Relaxed surfaces of Y4N3 (R-3m)

Miller indices refer to the conventional cell with roughly a = 3.5 Å, c = 34.5 Å. A slab's termination, or an adsorbate's site, needn't be the most stable one. Unless it was free, the lattice is the bulk crystal's, which may come from another functional.

A (0001) slab (3 N and 4 Y atoms), relaxed in RPBE:
7
Lattice="3.4791 0 0 -1.7395 3.013 0 0 0 23.5496" pbc="T T F"
Y 0 0 7.595
N 1.74 1.004 8.835
Y 0 2.009 10.395
N 0 0 11.775
Y 1.74 1.004 13.155
N 0 2.009 14.715
Y 0 0 15.954

A (0001) slab with N added as an adsorbate (10 N and 12 Y atoms), relaxed in RPBE with the first 12 atoms held:
22
Lattice="0 6.0259 0 -5.2186 3.013 0 0 0 23.5496" pbc="T T F"
Y 0 0 6.345
Y -1.74 3.013 6.345
Y -3.479 6.026 6.345
N -1.74 1.004 7.585
N -3.479 4.017 7.585
N 0 4.017 7.585
Y -3.479 2.009 9.145
Y 0 2.009 9.145
Y -1.74 5.022 9.145
N 0 0 10.525
N -1.74 3.013 10.525
N -3.479 6.026 10.525
Y -1.739 1.004 11.939
Y -3.479 4.017 11.876
Y 0 4.017 11.939
N -3.479 2.037 13.425
N -5.194 5.008 13.425
N -1.764 5.008 13.425
Y -5.099 3.082 14.745
Y -1.86 3.082 14.745
Y -3.48 5.887 14.745
N -3.479 4.017 15.829

A (0 1 -1 29) slab (30 N and 40 Y atoms), relaxed in r2SCAN+rVV10 with the first 30 atoms held:
70
Lattice="3.4791 0 0 1.7395 31.3107 0 0 0 28.4564" pbc="T T F"
Y 1.74 22.568 11.959
Y 1.74 31.251 12.074
N 1.74 18.388 12.31
Y 1.74 14.088 12.357
N 1.74 9.853 12.569
N 1.74 1.318 12.829
Y 1.74 5.618 12.781
Y 3.479 19.766 13.065
Y 3.479 28.448 13.18
N 3.479 15.585 13.416
Y 3.479 11.285 13.463
N 3.479 7.05 13.675
Y 3.479 2.815 13.887
N 1.74 29.826 13.935
Y 1.74 16.963 14.171
Y 1.74 25.646 14.286
N 1.74 12.783 14.521
Y 1.74 8.483 14.569
N 1.74 4.248 14.781
Y 1.74 0.013 14.993
N 3.479 27.023 15.041
Y 3.479 14.16 15.277
Y 3.479 22.843 15.391
N 3.479 9.98 15.627
Y 3.479 5.68 15.675
N 3.479 1.445 15.887
N 1.74 24.221 16.147
Y 1.74 28.521 16.099
Y 1.74 11.358 16.383
Y 1.74 20.04 16.497
Y 3.479 11.23 7.677
N 1.74 12.392 8.522
Y 1.74 16.913 8.464
Y 1.74 8.353 8.716
N 3.479 18.191 9.338
Y 3.479 13.952 9.437
N 3.479 9.725 9.491
Y 3.479 5.539 9.844
N 1.74 15.461 10.271
Y 1.74 19.653 10.256
N 1.74 6.931 10.614
Y 1.74 11.202 10.585
N 1.74 24.401 10.876
Y 3.479 25.606 10.881
Y 1.74 2.74 10.953
N 3.479 21.027 11.244
Y 3.479 16.839 11.305
N 3.479 12.674 11.441
N 3.479 4.124 11.726
Y 3.479 8.409 11.665
N 1.74 7.174 16.73
Y 1.74 2.889 16.792
N 3.479 29.935 17.016
N 3.479 21.582 17.212
Y 3.479 25.77 17.152
Y 3.479 8.558 17.503
Y 3.479 17.003 17.575
N 1.74 18.208 17.581
N 3.479 4.367 17.842
Y 3.479 0.096 17.872
Y 1.74 22.955 18.201
N 1.74 27.148 18.186
Y 1.74 5.759 18.612
N 1.74 1.573 18.965
Y 3.479 28.656 19.019
N 3.479 24.418 19.118
Y 3.479 2.946 19.741
N 1.74 30.216 19.934
Y 1.74 25.696 19.992
Y 1.74 0.068 20.779

A (1 2 -3 17) slab (33 N and 44 Y atoms), relaxed in r2SCAN+rVV10:
77
Lattice="9.2047 0 0 3.2874 13.1806 0 0 0 25.8967" pbc="T T F"
Y 5.593 5.627 7.744
Y 10.393 11.599 7.842
Y 6.447 2.376 7.978
N 2.835 10.394 8.052
N 3.851 6.822 8.23
N 4.598 3.635 8.345
Y 2.099 8.319 8.355
Y 2.55 5.068 8.808
N 9.066 9.947 8.812
Y 3.234 1.838 8.935
Y 7.167 11.088 8.926
N 9.889 6.517 9.153
N 1.357 3.041 9.378
Y 7.976 7.878 9.407
Y 8.595 4.595 9.631
N 6.553 5.968 9.849
Y 3.968 10.639 9.846
Y 9.213 1.264 9.855
N 6.014 9.44 9.866
N 7.227 2.517 10.107
Y 4.628 7.328 10.345
Y 5.254 3.982 10.666
N 2.671 8.788 10.719
Y 5.91 0.643 10.832
Y 9.919 10.086 10.94
N 3.281 5.368 11.011
N 3.928 1.929 11.195
Y 10.531 6.757 11.376
Y 1.972 3.422 11.652
N 8.56 8.263 11.688
Y 2.614 0.103 11.881
N 9.174 4.823 11.932
Y 6.588 9.529 12.038
N 0.629 1.361 12.159
Y 7.229 6.209 12.341
Y 7.871 2.88 12.57
N 5.268 7.71 12.756
N 5.917 4.26 12.948
Y 11.83 12.732 12.907
Y 3.292 8.968 12.99
N 6.567 0.809 13.141
Y 3.963 5.639 13.326
Y 4.606 2.311 13.556
N 2 7.159 13.738
Y 8.535 12.172 13.858
N 2.661 3.697 13.965
Y 9.221 8.417 14.016
N 3.275 0.256 14.208
Y 9.863 5.098 14.245
Y 1.304 1.762 14.521
N 7.907 6.591 14.701
N 8.554 3.151 14.886
Y 5.203 11.614 14.957
Y 5.925 7.877 15.065
Y 6.581 4.538 15.23
N 3.247 12.912 15.177
Y 7.207 1.191 15.552
N 4.608 6.003 15.79
N 5.281 2.551 16.048
Y 2.621 7.256 16.041
N 9.108 12.26 16.031
Y 11.154 11.062 16.051
Y 3.239 3.925 16.266
Y 3.859 0.642 16.49
N 10.477 5.479 16.519
N 1.946 2.003 16.744
Y 8.6 6.681 16.961
Y 7.955 10.612 16.971
Y 9.285 3.452 17.088
N 6.056 11.754 17.085
Y 0.531 0.201 17.542
N 7.237 4.885 17.551
N 7.983 1.698 17.667
N 3.083 11.307 17.845
Y 5.387 6.144 17.919
Y 4.73 10.101 18.054
Y 6.241 2.893 18.152

A (1 2 -3 20) slab (33 N and 44 Y atoms), relaxed in r2SCAN+rVV10:
77
Lattice="9.2047 0 0 -2.6299 13.774 0 0 0 25.6646" pbc="T T F"
Y 2.311 4.226 7.743
Y 3.077 0.937 7.75
N 1.31 2.19 8.199
N 0.567 5.372 8.309
Y 7.163 10.208 8.263
N -0.429 8.947 8.379
Y -1.186 6.866 8.543
Y -0.063 0.353 8.679
Y 8.47 3.585 8.768
N 5.815 8.46 9.112
N 7.256 1.512 9.189
N 6.604 4.994 9.206
Y 3.916 9.591 9.3
Y 5.312 3.039 9.541
Y 4.701 6.347 9.558
Y 3.3 13.472 9.581
N 3.919 0.895 9.848
N 3.273 4.405 9.86
N 2.761 7.865 10.112
Y 0.713 9.043 10.181
Y 1.965 2.363 10.545
Y 1.347 5.722 10.459
Y -0.037 12.775 10.508
N 0.64 0.275 10.924
N -0.607 7.155 10.929
N -0.001 3.722 10.982
Y 6.652 8.45 11.243
Y 7.251 5.088 11.444
Y 7.888 1.735 11.486
Y 5.893 12.161 11.466
N 3.906 13.415 11.834
N 5.885 3.108 11.855
N 5.292 6.574 11.868
Y 3.315 7.811 12.29
Y 4.579 1.123 12.362
Y 3.953 4.462 12.354
Y 2.603 11.547 12.441
N 2.63 2.476 12.832
N 0.634 12.79 12.792
N 1.996 5.935 12.873
Y 0.027 7.179 13.224
Y 1.307 0.49 13.311
Y 0.681 3.828 13.303
Y -0.685 10.914 13.375
N 8.579 1.843 13.809
N 7.928 5.31 13.831
N 6.543 12.152 13.797
Y 6.576 3.216 14.179
Y 5.942 6.564 14.198
Y 4.584 13.638 14.221
Y 5.183 10.276 14.422
N 5.261 1.23 14.682
N 4.62 4.676 14.74
N 3.237 11.571 14.736
Y 3.295 2.588 15.12
Y 2.667 5.951 15.156
Y 1.283 13.004 15.206
Y 1.916 9.683 15.483
N -0.131 10.861 15.553
N 1.987 0.547 15.805
N 1.341 4.056 15.817
Y -0.052 1.913 16.124
Y -0.67 5.253 16.084
Y -2.071 12.378 16.107
Y -1.286 9.135 16.365
N 7.208 3.439 16.476
N 5.23 13.732 16.459
N 6.02 10.266 16.553
Y 5.995 1.367 16.897
Y 5.322 4.598 16.985
Y 3.815 11.859 17.122
N 3.059 9.778 17.286
Y 4.672 8.517 17.402
N 2.063 13.353 17.356
N 3.95 2.762 17.465
Y 2.949 0.726 17.921
Y 2.183 4.015 17.915

A (1 1 -2 30) slab (33 N and 44 Y atoms), relaxed in r2SCAN+rVV10:
77
Lattice="6.0259 0 0 2.0086 20.849 0 0 0 27.8943" pbc="T T F"
Y 5.883 16.837 7.785
Y 3.04 15.403 8.656
N 4.088 17.422 8.862
Y 5 19.827 9.166
N 3.832 1.051 9.493
Y 4.773 3.172 9.472
Y 6.043 13.9 9.521
N 7.039 16.063 9.599
N 5.624 5.2 9.752
Y 2.117 18.304 10.045
N 3.137 20.407 10.335
Y 3.968 6.253 10.386
Y 3.019 12.427 10.449
Y 2.009 1.737 10.531
N 4.012 14.559 10.569
N 3.02 4.016 10.658
Y 5.055 16.845 10.985
N 6.058 19.05 11.111
Y 5.065 0.356 11.315
Y 0.966 4.825 11.379
Y 6.009 10.919 11.355
N 5.966 2.636 11.518
N 7.024 13.089 11.477
Y 2.019 15.379 11.889
N 3.016 17.579 12.098
Y 3.006 9.458 12.323
N 4.017 11.612 12.413
Y 4.044 19.753 12.383
N 2.981 1.248 12.638
Y 3.996 3.405 12.646
Y 5.027 13.909 12.783
N 6.04 16.116 13.038
Y 5.998 7.984 13.28
N 0.977 10.141 13.327
Y 7.051 18.322 13.275
N 2.02 20.611 13.582
Y 0.981 1.914 13.66
Y 1.998 12.448 13.688
N 3.013 14.652 13.947
Y 3.037 6.541 14.235
Y 4.028 16.856 14.206
N 4.006 8.693 14.313
Y 4.045 0.471 14.615
Y 5.001 10.982 14.62
N 5.048 19.163 14.568
N 6.012 13.188 14.856
Y 7.025 15.394 15.111
Y 6.047 5.05 15.248
N 1.036 7.207 15.256
Y 1.982 9.551 15.511
N 2.009 17.692 15.482
Y 3.02 19.845 15.571
N 3.01 11.725 15.797
Y 4.007 13.925 16.006
N 4.077 5.818 16.377
N 5.027 16.215 16.417
Y 3.051 3.629 16.515
Y 6.043 18.384 16.54
Y 4.978 8.099 16.58
N 5.994 10.254 16.783
Y 6.997 12.459 16.909
N 0.998 4.439 17.236
N 2.013 14.745 17.326
Y 2.008 6.718 17.363
Y 3.007 16.877 17.445
Y 6.075 2.201 17.508
N 2.889 8.897 17.559
Y 3.909 11 17.849
N 4.42 3.255 18.143
N 5.013 13.241 18.296
Y 5.27 5.283 18.423
N 6.211 7.404 18.401
Y 6.009 15.404 18.373
Y 1.026 9.477 18.728
N 1.938 11.882 19.032
Y 2.986 13.901 19.239
Y 6.168 12.467 20.11

A (1 2 -3 14) slab (30 N and 40 Y atoms), relaxed in r2SCAN+rVV10:
70
Lattice="9.2047 0 0 0 12.6621 0 0 0 25.6212" pbc="T T F"
Y 7.003 11.842 7.62
N 8.706 10.758 7.947
Y 2.311 5.96 8.021
N 0.564 7.191 8.408
Y 8.009 8.684 8.431
Y 3.162 2.707 8.504
N 5.761 10.327 8.746
N 1.329 4.009 8.775
Y 3.848 11.464 8.761
Y 8.459 5.49 9.12
N 6.598 6.96 9.357
Y 9.143 2.284 9.501
Y 4.691 8.318 9.513
Y 0.648 11.125 9.726
N 2.698 9.927 9.845
N 7.285 3.538 9.866
Y 5.304 5.079 9.997
N 3.26 6.462 10.105
Y 5.928 1.79 10.445
Y 1.343 7.871 10.471
N 3.933 3.037 10.637
N 8.576 9.359 10.732
Y 6.617 10.672 10.869
Y 1.985 4.556 11.052
N 9.192 5.961 11.279
Y 2.608 1.25 11.54
Y 7.231 7.381 11.567
N 0.643 2.536 11.747
N 5.269 8.906 11.763
Y 3.294 10.189 12.005
Y 7.867 4.073 12.098
N 5.885 5.493 12.289
Y 8.545 0.791 12.638
Y 3.953 6.901 12.571
N 6.566 2.066 12.773
N 1.981 8.442 12.848
Y 0.002 9.716 12.984
Y 4.595 3.607 13.05
N 2.663 5.014 13.333
Y 0.681 6.434 13.523
Y 5.253 0.318 13.616
N 3.278 1.602 13.858
N 7.904 7.972 13.874
Y 1.316 3.127 14.054
Y 5.939 9.257 14.081
N 8.56 4.546 14.342
Y 6.562 5.951 14.569
Y 1.931 12.497 14.752
N 9.176 1.149 14.889
N 4.614 7.47 14.984
Y 7.205 2.636 15.15
Y 2.619 8.717 15.176
N 5.287 4.045 15.516
Y 3.243 5.429 15.624
N 5.849 0.58 15.776
N 1.262 6.969 15.755
Y 7.899 12.044 15.896
Y 3.856 2.189 16.109
Y 8.609 8.223 16.121
N 1.95 3.547 16.264
Y 0.088 5.018 16.501
N 7.218 6.498 16.846
N 2.786 0.18 16.875
Y 4.7 11.706 16.86
Y 5.385 7.8 17.118
Y 0.538 1.824 17.191
N 7.983 3.317 17.213
Y 6.236 4.547 17.601
N 9.046 12.411 17.674
Y 1.544 11.327 18.001

A (1 2 -3 14) slab (30 N and 40 Y atoms), relaxed in r2SCAN+rVV10 with the first 26 atoms held:
70
Lattice="9.2047 0 0 0 12.6621 0 0 0 25.5148" pbc="T T F"
N 6.575 2.072 10.913
N 1.972 8.436 10.929
Y 0 9.692 11.091
Y 4.602 3.624 11.213
N 2.63 5.015 11.438
Y 0.657 6.406 11.663
Y 5.26 0.338 11.785
N 3.287 1.594 11.947
N 7.89 7.958 11.962
Y 5.917 9.214 12.125
Y 1.315 3.146 12.246
N 8.547 4.537 12.472
Y 6.575 5.928 12.697
Y 1.972 12.522 12.818
N 0 1.116 12.981
N 4.602 7.48 12.996
Y 2.63 8.736 13.158
Y 7.232 2.668 13.28
N 5.26 4.059 13.505
Y 3.287 5.45 13.73
Y 7.89 12.044 13.852
N 5.917 0.638 14.014
N 1.315 7.002 14.03
Y 8.547 8.258 14.192
Y 3.945 2.19 14.314
N 1.972 3.581 14.539
Y 8.928 2.342 7.606
Y 0.516 11.008 7.873
N 7.066 3.349 8.011
N 2.168 9.819 8.127
Y 5.096 4.881 8.185
N 3.247 6.251 8.541
Y 1.465 7.761 8.568
Y 5.811 1.71 8.704
N 8.392 9.425 8.943
Y 6.487 10.553 8.949
N 3.965 3.078 8.99
Y 1.957 4.587 9.227
N 0.027 6.054 9.486
Y 2.599 1.328 9.631
N 0.605 2.575 9.721
Y 7.338 7.398 9.662
Y 3.28 10.198 9.91
N 5.338 8.973 9.987
Y 7.855 4.114 10.126
N 5.916 5.527 10.276
Y 3.993 6.916 10.587
Y 8.531 0.792 10.688
Y 9.202 4.997 14.733
Y 4.542 11.518 14.989
N 7.231 6.51 15.126
N 2.586 0.137 15.254
Y 5.242 7.767 15.287
Y 0.672 1.691 15.372
N 7.945 3.125 15.704
Y 5.872 4.516 15.808
N 3.898 6.046 15.943
Y 1.159 11.076 15.987
N 8.434 12.239 16.034
Y 6.527 1.27 16.275
Y 2.02 7.3 16.274
N 4.557 2.613 16.509
Y 2.699 4.103 16.711
N 0.653 5.554 17.018
N 5.314 12.148 16.978
Y 8.025 6.869 17.249
Y 7.032 10.833 17.188
Y 3.366 0.937 17.366
N 1.456 2.358 17.445
Y 8.886 3.607 17.791

A (0 1 -1 35) slab (33 N and 44 Y atoms), relaxed in r2SCAN+rVV10 with the first 38 atoms held:
77
Lattice="3.4791 0 0 1.7395 36.9822 0 0 0 27.7748" pbc="T T F"
Y 3.479 6.475 11.505
N 3.479 10.715 11.547
Y 3.479 14.955 11.588
Y 3.479 23.444 11.698
N 3.479 19.25 11.798
N 3.479 36.298 12.232
Y 3.479 32.104 12.332
Y 1.74 3.611 12.441
N 1.74 7.851 12.483
Y 1.74 12.091 12.524
Y 1.74 20.58 12.634
N 1.74 16.386 12.734
N 1.74 33.434 13.168
Y 1.74 29.24 13.268
Y 3.479 0.747 13.378
N 3.479 4.987 13.419
Y 3.479 9.227 13.461
Y 3.479 17.716 13.571
N 3.479 13.522 13.67
N 3.479 30.57 14.104
Y 3.479 26.377 14.204
Y 3.479 34.866 14.314
N 1.74 2.123 14.356
Y 1.74 6.364 14.397
Y 1.74 14.853 14.507
N 1.74 10.659 14.607
N 1.74 27.707 15.041
Y 1.74 23.513 15.141
Y 3.479 3.5 15.333
Y 1.74 32.002 15.25
N 1.74 36.242 15.292
Y 3.479 11.989 15.443
N 3.479 7.795 15.543
N 3.479 24.843 15.977
Y 3.479 20.649 16.077
Y 3.479 29.138 16.187
N 3.479 33.378 16.228
Y 1.74 0.636 16.27
Y 3.479 9.531 7.689
Y 1.74 6.592 8.552
N 1.74 10.641 8.602
Y 1.74 15.189 8.785
N 3.479 7.915 9.405
Y 3.479 3.719 9.51
Y 3.479 12.15 9.604
N 3.479 16.433 9.741
Y 1.74 0.847 10.445
N 1.74 5.053 10.359
N 1.74 13.612 10.498
Y 1.74 9.321 10.589
Y 1.74 17.846 10.738
Y 1.74 26.698 11.032
N 3.479 2.187 11.299
Y 1.74 34.967 11.374
N 1.74 22.309 11.477
N 3.479 25.788 11.935
Y 1.74 9.127 16.392
N 1.74 4.925 16.476
N 1.74 22.157 16.861
Y 1.74 17.542 16.969
N 3.479 18.75 17.035
Y 1.74 26.302 17.04
N 1.74 30.512 17.245
Y 1.74 34.787 17.186
Y 3.479 6.263 17.333
N 3.479 2.058 17.417
Y 3.479 23.477 17.94
Y 3.479 31.985 18.136
N 3.479 27.659 18.159
Y 1.74 3.395 18.263
N 3.479 36.184 18.368
N 1.74 24.863 18.971
Y 1.74 29.01 19.057
Y 3.479 0.519 19.226
N 1.74 33.45 19.163
Y 3.479 26.08 19.895
Y 3.479 34.569 20.089

A (1 1 -2 21) slab (27 N and 36 Y atoms), relaxed in r2SCAN+rVV10:
63
Lattice="6.0259 0 0 -1.0043 16.7439 0 0 0 28.4266" pbc="T T F"
Y 0.849 4.016 7.759
Y -0.268 7.085 8.554
N 5.078 4.896 8.708
Y 4.027 2.791 8.882
N 4.054 7.887 9.58
N 1.976 3.652 9.678
Y 3.014 5.894 9.725
Y 1.001 1.469 10.015
Y 2.227 9.118 10.398
N 0.973 6.947 10.517
N 2.755 11.253 10.578
N 5.001 2.375 10.921
Y -0.012 4.649 10.9
Y 0.994 12.241 10.936
Y 3.99 0.203 11.217
Y 5.104 7.911 11.611
N 0.087 10.196 11.61
N 4.002 5.622 11.851
N 1.99 1.095 12.107
Y 3.009 3.403 12.056
Y 4.102 11.122 12.227
Y -0.028 15.704 12.459
N 3.089 8.893 12.652
Y 2.047 6.584 12.835
N 1.019 4.392 13.034
Y -0.005 2.159 13.214
N 3.975 16.565 13.324
Y 1.119 9.824 13.544
Y 2.941 14.444 13.673
N 0.061 7.669 13.895
Y 5.035 5.341 14.019
N 4.017 3.127 14.213
Y 2.999 0.912 14.407
N 0.943 15.328 14.532
Y 4.089 8.553 14.754
Y -0.114 13.173 14.882
N 3.056 6.432 15.102
Y 2.014 4.094 15.213
N 0.99 1.862 15.393
Y 4.983 16.413 15.592
N 3.941 14.104 15.775
Y 1.032 7.294 15.967
Y 2.928 11.876 16.2
N 0.019 5.158 16.32
Y 5.026 2.85 16.37
N 4.033 0.631 16.576
N 0.918 12.801 16.816
Y 1.927 15.086 16.816
Y 4.045 6.05 17.21
Y 2.02 1.604 17.526
N 3.033 3.879 17.505
Y 0.011 10.756 17.49
N 4.275 11.744 17.849
N 0.031 16.05 17.91
Y 4.803 13.879 18.028
Y 1.007 4.784 18.412
Y 5.021 0.359 18.701
N 0.033 2.602 18.748
N 2.977 15.11 18.846
Y 4.008 3.462 19.545
N 2.956 1.357 19.718
Y 1.272 15.913 19.873
Y 1.159 2.238 20.668

A (1 0 -1 31) slab (30 N and 40 Y atoms), relaxed in r2SCAN+rVV10 with the first 34 atoms held:
70
Lattice="3.4791 0 0 -1.7395 33.1874 0 0 0 28.2087" pbc="T T F"
Y 0 12.726 11.824
N 0 25.591 11.774
Y 1.74 5.181 11.962
Y 1.74 30.833 12.074
Y 0 23.288 12.212
N 0 10.423 12.262
N 1.74 2.827 12.539
N 1.74 28.417 12.817
Y 1.74 15.552 12.867
Y 0 8.007 13.005
Y 1.74 0.472 13.117
N 1.74 13.249 13.305
Y 1.74 26.115 13.255
N 0 5.653 13.583
Y 0 18.379 13.91
N 0 31.244 13.86
Y 1.74 10.834 14.048
Y 0 3.299 14.16
N 0 16.076 14.348
Y 0 28.941 14.298
N 1.74 8.48 14.626
N 0 0.883 14.904
Y 1.74 21.205 14.954
Y 0 13.66 15.092
Y 1.74 6.125 15.204
Y 1.74 31.768 15.342
N 1.74 18.903 15.392
N 0 11.306 15.669
N 1.74 3.71 15.947
Y 0 24.032 15.997
Y 1.74 16.487 16.135
Y 0 8.952 16.247
Y 1.74 1.407 16.385
N 0 21.729 16.435
Y 0 1.097 7.681
N 1.74 32.255 8.405
Y 1.74 4.126 8.645
Y 1.74 29.944 8.892
N 1.74 1.839 9.078
N 1.74 27.533 9.635
Y 0 7.037 9.707
Y 0 32.662 9.887
Y 1.74 25.317 9.956
N 0 4.715 10.119
N 0 30.305 10.342
Y 1.74 9.884 10.755
Y 0 2.324 10.926
Y 1.74 20.678 10.914
N 1.74 22.806 10.95
Y 0 27.985 10.996
N 1.74 7.568 11.208
N 0 -0.001 11.556
N 1.74 14.134 16.653
N 0 6.564 17.001
Y 0 19.335 17.213
Y 1.74 11.808 17.283
N 1.74 24.514 17.259
Y 1.74 26.642 17.295
Y 0 4.249 17.453
N 0 17.015 17.866
N 1.74 9.417 18.09
Y 0 14.658 18.321
Y 1.74 22.003 18.253
Y 1.74 7.096 18.501
N 1.74 19.787 18.573
N 0 12.294 19.13
Y 1.74 17.376 19.317
Y 0 10.007 19.564
N 1.74 15.065 19.804
Y 1.74 13.035 20.527

A (1 1 -2 27) slab (30 N and 40 Y atoms), relaxed in r2SCAN+rVV10 with the first 33 atoms held:
70
Lattice="6.0259 0 0 -1.0043 19.4213 0 0 0 28.0857" pbc="T T F"
Y 0 12.368 11.768
Y 2.009 16.796 11.919
Y 5.022 1.785 12.049
N 3.013 19.001 11.984
Y 1.004 6.212 12.201
N 0 4.095 12.256
N 4.017 13.083 12.742
Y 3.013 10.966 12.797
Y 5.022 15.393 12.949
N 0 17.599 13.013
Y 2.009 0.383 13.078
Y 4.017 4.81 13.23
N 3.013 2.693 13.285
Y 0 9.564 13.826
N 1.004 11.681 13.771
Y 2.009 13.991 13.978
N 3.013 16.196 14.043
Y 4.017 18.402 14.108
N 0 1.29 14.315
Y 1.004 3.408 14.259
N 4.017 10.279 14.8
Y 3.013 8.161 14.856
Y 5.022 12.589 15.008
N 0 14.794 15.072
Y 1.004 17 15.137
Y 4.017 2.006 15.289
N 2.009 19.31 15.344
N 1.004 8.876 15.83
Y 0 6.759 15.885
Y 2.009 11.186 16.037
N 3.013 13.392 16.102
Y 4.017 15.597 16.166
Y 1.004 0.603 16.318
Y -0.152 17.949 7.743
Y 3.035 16.592 8.699
N 4.067 18.691 8.79
Y 5.865 1.496 8.915
N 0.995 17.332 9.607
Y 0.012 15.149 9.664
Y 3.046 0.152 9.888
N 4.067 2.302 10.008
Y 4.958 4.66 10.094
N 5.677 6.652 10.579
Y 3.019 13.771 10.706
N 4.001 15.894 10.68
N 0.997 0.998 10.89
Y 5.029 18.172 10.922
Y 2.089 3.182 11.005
Y 3.94 7.646 11.039
N 3.039 5.392 11.288
N 0.998 14.489 11.707
N 5.03 17.896 16.381
N 4.018 7.49 16.715
Y 3.128 5.368 17.066
Y 4.992 9.714 17.237
N -0.008 12.02 17.163
Y 0.998 14.215 17.173
N 2.025 16.509 17.408
Y 3.011 18.646 17.364
N 1.34 6.259 17.475
N 2.974 10.71 18.043
Y 1.951 8.331 18.08
Y 3.962 12.793 18.206
Y 0.006 17.261 18.397
N 5.046 15.084 18.493
N 0.295 9.422 18.916
Y 1.108 11.332 19.208
N 1.978 13.837 19.33
Y 3.028 15.826 19.379
Y 0.182 14.458 20.357

A (1 0 -1 34) slab (33 N and 44 Y atoms), relaxed in r2SCAN+rVV10 with the first 32 atoms held:
77
Lattice="3.4791 0 0 0 36.029 0 0 0 27.8763" pbc="T T F"
Y 1.74 5.192 11.851
N 0 10.441 11.999
N 1.74 28.444 12.033
Y 0 33.692 12.181
N 1.74 2.856 12.496
Y 1.74 15.585 12.455
Y 1.74 26.155 12.537
Y 0 8.048 12.812
N 1.74 13.296 12.96
N 0 31.299 12.994
Y 1.74 0.519 13.142
Y 0 18.441 13.417
N 0 5.711 13.458
Y 0 29.01 13.499
Y 1.74 10.903 13.773
N 0 16.152 13.921
N 1.74 34.155 13.955
Y 0 3.374 14.103
N 1.74 8.567 14.419
Y 1.74 21.297 14.378
Y 1.74 31.866 14.46
Y 0 13.759 14.734
N 0 0.981 14.916
N 1.74 19.007 14.882
Y 1.74 6.23 15.064
Y 0 24.152 15.339
N 0 11.422 15.38
Y 0 34.721 15.421
Y 1.74 16.614 15.695
N 0 21.863 15.843
N 1.74 3.837 15.877
Y 0 9.086 16.025
Y 0 1.059 7.685
Y 1.74 29.588 8.098
N 0 35.118 8.488
Y 1.74 4.082 8.57
N 1.74 27.515 8.883
Y 0 32.863 8.878
N 1.74 1.821 9.074
Y 1.74 25.252 9.346
Y 0 6.995 9.545
N 0 30.254 9.484
N 0 4.688 10.037
Y 1.74 35.504 9.959
Y 1.74 20.716 10.287
N 1.74 22.866 10.264
Y 0 27.957 10.304
Y 1.74 9.86 10.511
N 1.74 33.152 10.477
Y 0 2.332 10.904
N 0 25.582 10.864
N 1.74 7.564 11.032
Y 1.74 30.861 11.197
Y 0 12.723 11.481
N 0 0.02 11.612
Y 0 23.303 11.564
N 1.74 14.279 16.282
Y 1.74 1.559 16.398
Y 0 19.492 16.698
N 1.74 24.437 16.66
Y 1.74 26.834 16.728
N 0 6.721 16.848
Y 1.74 11.972 16.978
Y 0 30 17.152
N 0 27.957 17.33
Y 0 4.424 17.369
N 0 17.189 17.408
Y 1.74 22.242 17.531
N 1.74 9.605 17.853
Y 0 14.854 17.939
N 1.74 19.954 18.045
Y 1.74 7.298 18.335
N 0 12.507 18.813
Y 1.74 17.611 18.847
Y 0 10.235 19.309
N 1.74 15.293 19.407
Y 1.74 13.291 20.188

A (1 1 -2 24) slab (30 N and 40 Y atoms), relaxed in r2SCAN+rVV10 with the first 33 atoms held:
70
Lattice="6.0259 0 0 2.0086 18.0485 0 0 0 28.2681" pbc="T T F"
N 1.004 2.565 11.919
Y 2.009 4.771 11.857
N 3.013 7.089 11.933
N 7.03 16.09 11.905
Y 6.026 0.36 11.98
Y 6.026 13.98 12.081
Y 1.004 7.858 12.864
N 4.017 1.224 13.026
Y 5.022 3.43 12.965
N 6.026 5.748 13.04
N 4.017 14.749 13.012
Y 5.022 17.067 13.088
Y 3.013 12.638 13.188
Y 4.017 6.517 13.972
Y 2.009 2.088 14.073
N 3.013 4.406 14.148
N 7.03 13.408 14.12
N 3.013 17.931 14.134
Y 2.009 15.726 14.195
Y 6.026 11.297 14.296
Y 1.004 5.176 15.08
Y 5.022 0.747 15.181
N 4.017 12.067 15.228
N 6.026 16.59 15.242
N 6.026 3.065 15.256
Y 5.022 14.385 15.303
Y 3.013 9.956 15.404
Y 4.017 3.835 16.187
N 7.03 10.725 16.336
N 3.013 15.249 16.349
Y 4.017 17.454 16.288
N 3.013 1.724 16.363
Y 2.009 13.043 16.411
Y 3.87 1.26 7.747
N 2.059 2.066 8.75
Y 2.855 4.288 8.743
Y 3.037 18.011 8.777
N 5.014 0.757 9.646
Y 1.918 7.513 9.709
Y 6.062 3.008 9.792
N 1.053 5.161 9.786
Y 6.035 16.627 9.822
N 2.66 9.539 9.98
Y 6.997 10.591 10.481
N 4.011 3.919 10.746
Y 5.098 6.091 10.74
N 4.005 17.426 10.788
Y 3.022 1.668 10.904
N 6.074 8.33 10.868
Y 3 15.289 10.939
Y 4.04 9.229 11.598
Y 6.048 8.557 16.639
Y 1.016 2.543 17.314
N 4.015 9.383 17.309
Y 7.024 16.139 17.373
N 6.038 0.396 17.48
N 6.019 13.943 17.482
Y 5.004 11.641 17.685
Y 3.127 7.282 17.806
N 1.367 8.208 18.254
Y 4.023 1.202 18.419
N 2.979 12.688 18.442
Y 3.962 14.774 18.485
Y 1.977 10.327 18.642
N 5.044 17.08 18.636
N 6.326 11.456 19.383
N 1.976 15.882 19.543
Y 3.024 17.873 19.482
Y 7.133 13.382 19.566
Y 6.204 16.567 20.532
